Relaxed structures from a DFT study of NH3 adsorbed on bare W(110)

They can include metastable forms and reference structures, such as a clean host or a free molecule. Learned potentials proposed many of the starting structures, and made any amorphous part.

A slab (H3NW64), relaxed in rev-vdW-DF2 with the first 32 atoms held:
68
Lattice="10.9873 0 0 -3.6624 10.3589 0 0 0 24.0792" pbc="T T F"
W 0.916 1.295 5.016
W 3.662 1.295 5.016
W 6.409 1.295 5.016
W 9.156 1.295 5.016
W 0 3.885 5.016
W 2.747 3.885 5.016
W 5.494 3.885 5.016
W 8.24 3.885 5.016
W -0.916 6.474 5.016
W 1.831 6.474 5.016
W 4.578 6.474 5.016
W 7.325 6.474 5.016
W -1.831 9.064 5.016
W 0.916 9.064 5.016
W 3.662 9.064 5.016
W 6.409 9.064 5.016
W 0 0 7.259
W 2.747 0 7.259
W 5.494 0 7.259
W 8.24 0 7.259
W -0.916 2.59 7.259
W 1.831 2.59 7.259
W 4.578 2.59 7.259
W 7.325 2.59 7.259
W -1.831 5.179 7.259
W 0.916 5.179 7.259
W 3.662 5.179 7.259
W 6.409 5.179 7.259
W -2.747 7.77 7.259
W 0 7.77 7.259
W 2.747 7.77 7.259
W 5.494 7.77 7.259
W 0.916 1.294 9.506
W 3.662 1.293 9.502
W 6.41 1.298 9.502
W 9.156 1.294 9.505
W 0 3.885 9.505
W 2.746 3.881 9.502
W 5.494 3.886 9.502
W 8.24 3.885 9.506
W -0.918 6.473 9.502
W 1.831 6.473 9.503
W 4.564 6.484 9.511
W 7.323 6.474 9.502
W -1.829 9.065 9.502
W 0.93 9.054 9.511
W 3.664 9.065 9.503
W 6.412 9.066 9.502
W 0.004 0 11.676
W 5.5 0.017 11.657
W 8.25 0.012 11.668
W -0.916 2.59 11.68
W 1.833 2.586 11.676
W 4.578 2.59 11.674
W 7.325 2.593 11.675
W 0.908 5.167 11.667
W 3.657 5.164 11.658
W 6.405 5.182 11.676
W 9.153 5.179 11.675
W -2.747 7.769 11.674
W -0.013 7.757 11.657
W 5.507 7.779 11.658
W -0.91 10.355 11.676
W 2.746 7.77 11.794
N 2.725 7.785 14.077
H 2.588 6.838 14.447
H 3.606 8.158 14.447
H 1.959 8.376 14.419

A slab (H3NW64), relaxed in vdW-DF2 with the first 32 atoms held:
68
Lattice="11.2424 0 0 -3.7475 10.5994 0 0 0 24.6384" pbc="T T F"
W 0.937 1.325 5.133
W 3.747 1.325 5.133
W 6.558 1.325 5.133
W 9.369 1.325 5.133
W 0 3.975 5.133
W 2.811 3.975 5.133
W 5.622 3.975 5.133
W 8.431 3.975 5.133
W -0.937 6.625 5.133
W 1.873 6.625 5.133
W 4.684 6.625 5.133
W 7.495 6.625 5.133
W -1.874 9.274 5.133
W 0.937 9.274 5.133
W 3.747 9.274 5.133
W 6.558 9.274 5.133
W 0 0 7.427
W 2.811 0 7.427
W 5.622 0 7.427
W 8.431 0 7.427
W -0.937 2.65 7.427
W 1.873 2.65 7.427
W 4.684 2.65 7.427
W 7.495 2.65 7.427
W -1.874 5.299 7.427
W 0.937 5.299 7.427
W 3.747 5.299 7.427
W 6.558 5.299 7.427
W -2.811 7.95 7.427
W 0 7.95 7.427
W 2.811 7.95 7.427
W 5.622 7.95 7.427
W 0.938 1.324 9.731
W 3.747 1.323 9.726
W 6.558 1.328 9.727
W 9.369 1.324 9.729
W 0 3.975 9.729
W 2.81 3.971 9.727
W 5.622 3.977 9.726
W 8.431 3.975 9.731
W -0.94 6.623 9.726
W 1.874 6.624 9.729
W 4.669 6.635 9.736
W 7.493 6.624 9.726
W -1.872 9.275 9.726
W 0.952 9.264 9.736
W 3.748 9.274 9.729
W 6.561 9.276 9.727
W 5.628 0.019 11.932
W 8.442 0.013 11.943
W 4.684 2.65 11.949
W 0.928 5.285 11.943
W 3.742 5.282 11.933
W -2.811 7.949 11.949
W -0.016 7.937 11.933
W 5.636 7.961 11.933
W 0.004 0.001 11.951
W -0.937 2.65 11.958
W 1.874 2.645 11.951
W 7.495 2.654 11.951
W 6.553 5.303 11.951
W 9.365 5.298 11.951
W -0.93 10.595 11.951
W 2.809 7.95 12.073
N 2.793 7.962 14.442
H 2.674 7.019 14.813
H 3.662 8.343 14.814
H 2.025 8.534 14.794

A slab (H3NW64), relaxed in RPBE with the first 32 atoms held:
68
Lattice="11.0749 0 0 -3.6916 10.4415 0 0 0 24.2712" pbc="T T F"
W 0.923 1.306 5.057
W 3.691 1.306 5.057
W 6.46 1.306 5.057
W 9.229 1.306 5.057
W 0 3.916 5.057
W 2.769 3.916 5.057
W 5.538 3.916 5.057
W 8.306 3.916 5.057
W -0.923 6.526 5.057
W 1.846 6.526 5.057
W 4.615 6.526 5.057
W 7.383 6.526 5.057
W -1.846 9.136 5.057
W 0.923 9.136 5.057
W 3.691 9.136 5.057
W 6.46 9.136 5.057
W 0 0 7.317
W 2.769 0 7.317
W 5.538 0 7.317
W 8.306 0 7.317
W -0.923 2.61 7.317
W 1.846 2.61 7.317
W 4.615 2.61 7.317
W 7.384 2.61 7.317
W -1.846 5.22 7.317
W 0.923 5.22 7.317
W 3.691 5.22 7.317
W 6.46 5.22 7.317
W -2.769 7.831 7.317
W 0 7.831 7.317
W 2.769 7.831 7.317
W 5.538 7.831 7.317
W 0.924 1.304 9.585
W 3.692 1.303 9.581
W 6.461 1.308 9.581
W 9.229 1.305 9.583
W 0 3.915 9.583
W 2.769 3.912 9.581
W 5.538 3.917 9.581
W 8.305 3.916 9.585
W -0.925 6.525 9.581
W 1.845 6.525 9.583
W 4.6 6.536 9.591
W 7.382 6.525 9.581
W -1.844 9.137 9.581
W 0.938 9.126 9.592
W 3.693 9.137 9.584
W 6.463 9.138 9.581
W 0.004 0 11.768
W 5.544 0.018 11.75
W 8.315 0.011 11.759
W -0.923 2.61 11.773
W 1.847 2.607 11.768
W 4.615 2.611 11.767
W 7.383 2.614 11.767
W 0.915 5.209 11.759
W 3.686 5.204 11.75
W 6.457 5.224 11.769
W 9.226 5.22 11.767
W -2.769 7.831 11.767
W -0.015 7.819 11.75
W 5.551 7.842 11.75
W -0.917 10.438 11.769
W 2.768 7.832 11.901
N 2.751 7.846 14.228
H 2.707 6.896 14.603
H 3.591 8.299 14.596
H 1.938 8.361 14.576
